Relaxed structures from a DFT study of Si on In's site at the In core of the 90° Shockley partial in InP (F-43m)

They can include metastable forms and reference structures, such as a clean host or a free molecule. Learned potentials proposed many of the starting structures, and made any amorphous part.

The defect in the dipole's cell (In287P288Si, net moment 1 μB), relaxed in r2SCAN:
576
Lattice="20.4103 -20.5032 0.021 22.9027 20.5032 -0.0398 0 0 16.707" pbc="T T T"
In 23.623 -16.657 0.015
P 16.278 -14.09 0.012
In 18.697 -13.236 0.01
P 11.416 -10.665 0.024
P 21.135 -7.261 0.001
P 28.301 -7.27 -0.002
In 8.952 -6.36 0.017
In 23.545 -6.4 -0.002
In 30.704 -6.443 0.018
P 30.777 -3.883 0.002
P 37.686 -3.932 -0.003
P 8.854 -3.801 0.018
In 3.961 -2.98 0.011
In 18.932 -2.988 -0.005
In 1.111 0.427 0.014
In 8.18 0.405 0.048
P 36.877 2.935 -0.003
P 7.998 2.986 0.005
P 22.066 2.988 -0.015
In 17.348 3.924 0.047
In 24.49 3.864 -0.017
In 39.288 3.851 -0.022
P 24.601 6.42 -0.008
P 31.882 6.36 0.036
P 17.447 6.453 -0.005
In 19.846 7.29 -0.006
In 27.026 7.265 -0.002
In 34.306 7.251 -0.005
P 12.666 9.733 0.008
P 19.839 9.835 0.001
P 27.055 9.828 -0.006
In 15.044 10.619 0.026
In 22.238 10.696 -0.009
In 29.475 10.688 0.007
P 22.181 13.25 -0.014
P 29.442 13.253 -0.013
In 17.387 14.026 -0.006
In 24.586 14.104 -0.019
P 24.453 16.66 -0.033
In 19.631 17.494 -0.028
P 3.536 -0.441 0.076
In 31.872 3.775 0.102
P 15.004 13.161 0.08
In 14.554 0.611 0.218
P 14.902 3.204 0.175
In 33.175 -3.075 0.263
P 33.925 -0.621 0.878
In 12.081 0.616 1.462
P 36 -0.621 1.77
P 12.753 -3.712 1.932
In 12.67 -6.296 2.032
P 30.041 -0.501 1.998
In 25.388 0.443 1.991
P 11.68 3.159 2.009
In 6.767 3.901 2.038
Si 13.81 3.947 2.04
In 9.054 7.289 2.03
P 17.625 -17.507 2.097
In 20.034 -16.647 2.101
P 19.911 -14.092 2.096
P 27.08 -14.059 2.068
In 15.027 -13.265 2.102
In 22.316 -13.24 2.093
P 15.035 -10.682 2.096
P 22.283 -10.683 2.089
P 29.448 -10.679 2.075
In 31.861 -9.91 2.085
In 10.214 -9.761 2.117
In 17.46 -9.82 2.096
In 24.682 -9.821 2.088
P 31.85 -7.377 2.088
P 24.719 -7.267 2.085
P 10.23 -7.171 2.104
P 17.513 -7.249 2.099
In 19.943 -6.405 2.092
In 27.12 -6.422 2.082
P 27.225 -3.866 2.073
P 5.219 -3.817 2.111
P 20.098 -3.844 2.096
In 36.515 -3.128 2.102
In 22.525 -2.97 2.079
In 29.624 -3.041 2.086
In 7.639 -2.918 2.144
In 15.279 -2.931 2.06
P 15.922 -0.438 2.11
P 22.944 -0.43 2.059
In 4.779 0.429 2.14
In 18.299 0.416 2.109
In 40.844 0.445 2.052
P 4.409 2.978 2.077
P 18.516 2.975 2.084
P 25.704 2.991 2.061
In 35.544 3.715 2.086
In 28.166 3.819 2.069
In 20.912 3.858 2.082
P 13.846 6.233 2.078
P 35.507 6.318 2.071
P 21.01 6.413 2.083
P 28.244 6.389 2.08
In 16.242 7.211 2.089
In 30.679 7.24 2.128
In 23.414 7.282 2.083
P 16.218 9.757 2.11
P 23.437 9.84 2.081
P 30.705 9.824 2.095
In 18.616 10.638 2.09
In 25.85 10.698 2.081
P 18.572 13.193 2.091
P 25.811 13.259 2.073
In 20.959 14.076 2.076
In 28.226 14.126 2.079
P 20.83 16.632 2.06
In 23.216 17.506 2.053
P 22.84 20.054 2.053
In 34.227 -6.537 2.212
P 33.033 2.876 2.239
P 7.233 -0.38 2.261
P 34.166 -4.005 2.382
In 32.36 0.395 2.637
P 12.292 -0.4 3.841
P 14.822 3.077 3.92
In 28.833 0.419 4.038
In 37.102 0.42 3.995
In 11.63 -2.883 4.082
P 26.442 -0.441 4.131
P 39.583 -0.44 4.079
In 14.679 0.433 4.132
P 7.948 3.105 4.115
In 39.286 3.839 4.139
In 17.285 3.861 4.113
In 10.336 3.96 4.112
P 10.254 6.488 4.117
P 12.66 9.769 4.146
P 24.434 16.648 4.146
In 19.638 17.525 4.139
P 21.234 -17.518 4.187
In 23.633 -16.66 4.188
P 16.276 -14.101 4.185
P 23.506 -14.106 4.182
In 18.694 -13.243 4.183
In 25.898 -13.248 4.175
P 11.419 -10.676 4.196
P 18.674 -10.681 4.18
P 25.853 -10.699 4.175
In 28.247 -9.87 4.169
In 13.832 -9.765 4.175
In 21.088 -9.83 4.178
P 21.138 -7.271 4.176
P 28.25 -7.332 4.172
P 13.859 -7.177 4.153
In 30.665 -6.597 4.181
In 16.308 -6.36 4.185
In 23.544 -6.404 4.172
In 9.027 -6.238 4.196
P 30.644 -4.076 4.158
P 37.702 -3.907 4.202
P 16.43 -3.792 4.191
P 23.685 -3.848 4.167
P 9.06 -3.629 4.201
In 3.933 -2.991 4.188
In 18.902 -2.969 4.179
In 26.093 -2.987 4.16
P 3.535 -0.448 4.181
P 19.365 -0.437 4.239
In 1.129 0.432 4.159
In 21.796 0.434 4.177
P 29.356 2.943 4.181
P 22.082 2.986 4.166
P 36.852 2.969 4.158
In 24.506 3.855 4.155
P 17.415 6.403 4.183
P 24.617 6.418 4.164
P 31.878 6.352 4.238
In 12.662 7.228 4.158
In 34.309 7.236 4.165
In 19.818 7.26 4.17
In 27.04 7.279 4.165
P 19.825 9.809 4.174
P 27.08 9.849 4.165
In 15.053 10.608 4.207
In 22.224 10.681 4.168
In 29.503 10.733 4.175
P 22.171 13.235 4.163
P 29.507 13.315 4.161
In 17.39 14.044 4.184
In 24.574 14.093 4.158
In 31.856 3.767 4.322
P 15.024 13.141 4.253
In 8.352 0.574 4.389
In 32.933 -3.119 4.461
P 32.25 -0.64 5.106
In 10.827 0.576 5.665
P 30.171 -0.64 5.951
P 36.128 -0.496 6.143
In 29.585 -3.133 6.233
In 40.828 0.433 6.163
In 25.357 0.457 6.248
P 11.441 3.022 6.182
P 18.429 2.988 6.219
In 20.857 3.842 6.231
In 6.796 3.879 6.237
In 13.805 3.882 6.177
In 28.132 3.85 6.245
P 13.848 6.422 6.242
In 9.063 7.28 6.228
In 23.406 7.266 6.249
P 25.8 13.241 6.244
In 28.214 14.104 6.242
P 20.834 16.654 6.231
In 23.222 17.524 6.233
P 22.86 20.074 6.209
P 17.606 -17.515 6.271
In 20.021 -16.659 6.274
P 19.902 -14.1 6.275
P 27.088 -14.075 6.27
In 15.069 -13.222 6.273
In 22.31 -13.25 6.272
P 15.051 -10.652 6.26
P 22.276 -10.691 6.27
P 29.455 -10.683 6.255
In 31.869 -9.908 6.266
In 10.217 -9.765 6.283
In 17.476 -9.808 6.268
In 24.675 -9.83 6.262
P 31.853 -7.366 6.284
P 24.706 -7.277 6.264
P 10.23 -7.175 6.28
P 17.526 -7.246 6.259
In 27.109 -6.451 6.263
In 19.953 -6.403 6.263
In 12.668 -6.291 6.262
P 27.189 -3.9 6.26
P 5.198 -3.845 6.266
P 20.104 -3.847 6.258
P 12.735 -3.7 6.264
In 22.529 -2.978 6.258
In 36.502 -3.04 6.272
In 7.607 -2.923 6.268
In 15.233 -2.876 6.282
P 6.986 -0.433 6.323
P 22.948 -0.44 6.264
In 4.618 0.425 6.303
In 18.105 0.439 6.293
P 4.414 2.986 6.251
P 25.685 3.002 6.255
In 35.635 3.841 6.282
P 20.997 6.4 6.256
P 28.234 6.413 6.261
P 35.555 6.405 6.258
In 16.243 7.259 6.277
In 30.667 7.265 6.304
P 16.246 9.8 6.295
P 23.431 9.826 6.253
P 30.701 9.841 6.27
In 18.639 10.657 6.266
In 25.845 10.681 6.251
P 18.592 13.203 6.264
In 20.971 14.098 6.25
In 34.237 -6.529 6.356
P 15.627 -0.317 6.371
P 33.215 2.937 6.42
P 34.187 -3.991 6.463
In 33.825 0.449 6.813
P 10.569 -0.44 8.038
In 29.121 0.425 8.183
In 37.352 0.398 8.188
In 25.898 -13.208 8.345
P 25.878 -10.659 8.347
In 28.28 -9.823 8.344
P 13.89 -7.219 8.327
In 16.326 -6.373 8.344
P 16.468 -3.81 8.332
In 18.922 -2.977 8.346
In 26.1 -2.962 8.343
In 11.264 -2.909 8.262
P 19.346 -0.44 8.334
P 26.628 -0.435 8.265
P 39.746 -0.449 8.293
In 21.756 0.444 8.324
P 7.944 2.979 8.323
P 22.043 2.994 8.329
P 29.386 2.97 8.312
P 14.992 3.116 8.295
In 10.299 3.894 8.283
In 17.369 3.906 8.342
In 24.472 3.863 8.333
In 39.292 3.852 8.333
P 10.26 6.438 8.301
P 24.596 6.418 8.345
In 12.657 7.252 8.332
In 19.839 7.289 8.348
In 34.305 7.252 8.349
P 12.655 9.787 8.335
P 27.052 9.825 8.347
In 22.242 10.697 8.343
P 29.437 13.248 8.34
P 22.184 13.252 8.339
In 17.391 14.035 8.347
In 24.588 14.107 8.334
P 24.456 16.662 8.32
In 19.634 17.499 8.325
P 21.234 -17.516 8.361
In 23.633 -16.658 8.358
P 16.28 -14.088 8.367
P 23.516 -14.099 8.358
In 18.698 -13.234 8.366
P 11.416 -10.664 8.378
P 18.672 -10.669 8.363
In 13.84 -9.793 8.354
In 21.088 -9.822 8.359
P 21.135 -7.26 8.359
P 28.305 -7.273 8.35
In 30.709 -6.45 8.363
In 8.947 -6.368 8.371
In 23.546 -6.4 8.355
P 30.78 -3.888 8.352
P 37.689 -3.924 8.35
P 8.847 -3.812 8.37
P 23.691 -3.839 8.351
In 3.963 -2.977 8.364
P 3.539 -0.439 8.429
In 1.115 0.431 8.367
In 8.181 0.403 8.395
P 36.88 2.937 8.351
P 17.448 6.446 8.358
P 31.882 6.359 8.39
In 27.021 7.263 8.351
P 19.845 9.837 8.355
In 15.046 10.633 8.382
In 29.472 10.684 8.36
P 15.007 13.176 8.432
In 14.53 0.605 8.536
In 31.869 3.775 8.458
In 33.177 -3.076 8.615
P 33.925 -0.62 9.229
In 12.051 0.589 9.821
P 36 -0.617 10.12
P 12.748 -3.715 10.283
In 25.375 0.444 10.344
P 19.916 -14.091 10.45
P 27.088 -14.063 10.421
In 22.322 -13.243 10.447
P 15.034 -10.678 10.449
P 22.289 -10.685 10.442
P 29.454 -10.684 10.429
In 31.862 -9.9 10.439
In 17.457 -9.808 10.449
In 24.69 -9.826 10.441
P 31.85 -7.367 10.442
P 24.724 -7.271 10.438
In 19.938 -6.396 10.445
In 27.125 -6.425 10.436
In 12.668 -6.296 10.385
P 27.228 -3.87 10.427
P 20.088 -3.833 10.449
In 22.517 -2.964 10.432
In 29.629 -3.05 10.44
In 15.27 -2.914 10.411
P 30.042 -0.508 10.35
P 22.929 -0.422 10.41
In 40.849 0.449 10.406
P 4.401 2.978 10.429
P 11.434 3.036 10.369
P 18.492 2.987 10.433
P 25.686 2.993 10.415
In 35.544 3.716 10.439
In 28.153 3.818 10.423
In 6.761 3.895 10.387
In 13.791 3.943 10.396
In 20.89 3.857 10.434
P 35.508 6.319 10.425
P 21.007 6.413 10.437
P 28.24 6.388 10.434
P 13.851 6.473 10.432
In 9.067 7.28 10.383
In 16.253 7.273 10.443
In 23.409 7.282 10.436
P 23.438 9.841 10.435
P 30.703 9.822 10.449
In 18.641 10.672 10.444
In 25.85 10.699 10.435
P 18.586 13.22 10.444
P 25.812 13.26 10.427
In 20.972 14.091 10.429
In 28.227 14.128 10.432
P 20.837 16.645 10.413
In 23.223 17.514 10.407
P 22.846 20.061 10.408
P 17.633 -17.503 10.451
In 20.046 -16.647 10.454
In 15.027 -13.262 10.456
In 10.212 -9.763 10.471
P 10.228 -7.174 10.458
P 17.507 -7.235 10.451
P 5.221 -3.815 10.464
In 36.515 -3.124 10.455
In 7.643 -2.917 10.498
P 15.895 -0.423 10.461
In 4.786 0.431 10.493
In 18.272 0.43 10.457
In 30.676 7.238 10.482
P 16.25 9.812 10.464
In 34.229 -6.531 10.566
P 7.24 -0.377 10.614
P 33.034 2.876 10.592
P 34.167 -4 10.737
In 32.358 0.394 10.988
P 12.32 -0.419 12.212
In 37.1 0.421 12.35
In 11.637 -2.886 12.443
P 39.583 -0.437 12.431
In 28.831 0.417 12.386
P 21.243 -17.515 12.545
P 16.277 -14.1 12.537
P 23.511 -14.107 12.537
In 25.905 -13.255 12.529
In 18.695 -13.241 12.534
P 18.674 -10.678 12.53
P 25.86 -10.704 12.529
In 28.255 -9.874 12.522
In 13.831 -9.762 12.529
In 21.089 -9.829 12.528
P 21.138 -7.269 12.525
P 28.253 -7.335 12.527
P 13.856 -7.173 12.509
In 30.67 -6.605 12.544
In 23.544 -6.403 12.521
In 16.303 -6.346 12.54
In 9.027 -6.237 12.55
P 30.646 -4.083 12.516
P 23.684 -3.847 12.515
In 3.937 -2.988 12.542
In 18.891 -2.958 12.534
In 26.092 -2.987 12.511
P 3.542 -0.444 12.537
P 26.439 -0.441 12.48
In 1.135 0.435 12.515
In 14.71 0.412 12.543
In 21.783 0.44 12.531
P 29.352 2.941 12.53
P 14.916 2.985 12.507
P 22.055 2.993 12.53
P 36.854 2.97 12.51
P 7.887 3.105 12.502
In 17.306 3.84 12.516
In 39.289 3.84 12.492
In 10.273 3.939 12.463
In 24.486 3.855 12.512
P 17.415 6.394 12.527
P 24.613 6.418 12.518
P 10.263 6.478 12.473
In 34.308 7.236 12.519
In 12.656 7.289 12.513
In 19.811 7.258 12.522
In 27.036 7.278 12.518
P 12.648 9.822 12.526
P 19.831 9.811 12.527
P 27.079 9.849 12.519
In 22.228 10.682 12.523
In 29.502 10.732 12.529
P 22.175 13.238 12.517
P 29.507 13.316 12.514
In 17.393 14.053 12.538
In 24.577 14.096 12.513
P 24.437 16.651 12.5
In 19.64 17.53 12.492
In 23.646 -16.661 12.55
P 11.419 -10.676 12.55
P 37.704 -3.9 12.556
P 16.417 -3.774 12.552
P 9.062 -3.629 12.557
P 19.349 -0.424 12.589
P 31.877 6.351 12.591
In 15.055 10.621 12.557
P 15.027 13.155 12.609
In 8.354 0.586 12.743
In 31.853 3.767 12.674
In 32.932 -3.12 12.817
P 32.248 -0.641 13.459
In 10.837 0.577 14.008
P 30.169 -0.642 14.301
P 36.125 -0.497 14.497
In 40.827 0.433 14.517
P 11.441 3.027 14.529
P 17.606 -17.515 14.624
In 20.022 -16.659 14.628
P 19.902 -14.1 14.626
P 27.088 -14.072 14.634
In 15.069 -13.222 14.625
In 22.31 -13.25 14.624
P 15.051 -10.652 14.612
P 22.276 -10.691 14.62
P 29.455 -10.684 14.617
In 10.217 -9.765 14.637
In 17.476 -9.809 14.617
In 24.674 -9.83 14.61
P 24.705 -7.277 14.614
P 10.23 -7.174 14.634
P 17.526 -7.246 14.608
In 27.108 -6.452 14.615
In 19.952 -6.403 14.613
In 12.667 -6.291 14.622
P 27.188 -3.9 14.611
P 5.2 -3.843 14.621
P 20.103 -3.846 14.605
P 12.733 -3.7 14.632
In 29.584 -3.134 14.586
In 22.529 -2.978 14.608
In 36.501 -3.041 14.627
In 7.608 -2.921 14.621
P 22.949 -0.439 14.611
In 25.358 0.456 14.598
P 4.414 2.986 14.628
P 18.424 2.991 14.643
P 25.685 3.002 14.603
In 20.854 3.843 14.62
In 35.634 3.84 14.634
In 6.794 3.883 14.636
In 13.805 3.878 14.615
In 28.131 3.85 14.594
P 13.85 6.419 14.586
P 20.997 6.401 14.611
P 28.234 6.413 14.613
P 35.555 6.405 14.61
In 9.064 7.279 14.567
In 16.244 7.259 14.61
In 23.406 7.267 14.604
P 16.246 9.799 14.643
P 23.432 9.826 14.61
P 30.701 9.842 14.623
In 18.64 10.656 14.614
In 25.845 10.682 14.606
P 18.592 13.203 14.616
P 25.801 13.242 14.599
In 20.972 14.098 14.603
In 28.216 14.106 14.596
P 20.834 16.654 14.585
In 23.222 17.524 14.586
P 22.859 20.074 14.561
In 31.868 -9.909 14.656
P 31.853 -7.368 14.658
In 34.237 -6.53 14.714
In 15.233 -2.886 14.669
P 6.993 -0.43 14.68
In 4.622 0.425 14.662
In 18.121 0.439 14.667
In 30.667 7.265 14.657
P 34.186 -3.992 14.821
P 15.651 -0.332 14.783
P 33.214 2.936 14.771
In 33.822 0.447 15.168
P 10.579 -0.405 16.407
In 29.125 0.427 16.534
In 37.349 0.395 16.543
In 11.268 -2.888 16.627
P 39.743 -0.453 16.646
P 26.632 -0.435 16.614
In 10.352 3.914 16.631
P 21.227 -17.519 16.719
P 23.511 -14.098 16.713
In 25.891 -13.2 16.7
P 18.672 -10.672 16.712
P 25.87 -10.653 16.702
In 13.841 -9.797 16.708
In 21.087 -9.823 16.709
In 28.273 -9.82 16.697
P 13.892 -7.223 16.683
In 16.331 -6.389 16.703
P 16.482 -3.831 16.698
P 23.692 -3.84 16.7
In 26.101 -2.962 16.694
P 19.368 -0.453 16.694
In 21.774 0.438 16.682
P 29.39 2.971 16.661
P 10.251 6.446 16.658
In 12.663 7.189 16.683
